Relaxed crystal structures

MnCrI4 (P-1), relaxed in r2SCAN+U:
{"group": "P-1", "cell": {"a": 4.252, "b": 8.138, "c": 7.123, "alpha": 90.17, "beta": 92.49, "gamma": 118.74}, "sites": [["Cr", "1a", 0, 0, 0], ["Mn", "1c", 0, 0.5, 0], ["I", "2i", 0.3387, 0.3254, 0.2282], ["I", "2i", 0.289, 0.8305, 0.2364]]}

MnCrI5 (I-4), relaxed in r2SCAN+U:
{"group": "I-4", "cell": {"a": 9.294, "c": 5.81}, "sites": [["Cr", "2a", 0, 0, 0], ["Mn", "2c", 0, 0.5, 0.25], ["I", "2b", 0, 0, 0.5], ["I", "8g", 0.0983, 0.2818, 0.9795]]}

Mn2CrI7 (C2), relaxed in r2SCAN+U:
{"group": "C2", "cell": {"a": 10.511, "b": 11.506, "c": 7.091, "beta": 102.62}, "sites": [["Cr", "2a", 0, 0, 0], ["Mn", "4c", 0.7069, 0.1373, 0.4366], ["I", "2b", 0, 0.5125, 0.5], ["I", "4c", 0.8359, -0.0195, 0.2567], ["I", "4c", 0.1368, 0.1823, 0.209], ["I", "4c", 0.1717, 0.8315, 0.2138]]}

Cs2MnI6 (Fm-3m), relaxed in r2SCAN+U:
{"group": "Fm-3m", "cell": {"a": 11.526}, "sites": [["Mn", "4a", 0, 0, 0], ["Cs", "8c", 0.25, 0.25, 0.25], ["I", "24e", 0.2417, 0, 0]]}

MnCrI5 (C2/m), relaxed in r2SCAN+U:
{"group": "C2/m", "cell": {"a": 7.182, "b": 20.342, "c": 7.081, "beta": 91.43}, "sites": [["Mn", "4g", 0, 0.1937, 0], ["Cr", "4g", 0, 0.4021, 0], ["I", "4i", 0.3548, 0, 0.2181], ["I", "8j", 0.3448, 0.1947, 0.228], ["I", "8j", 0.3164, 0.3974, 0.2316]]}
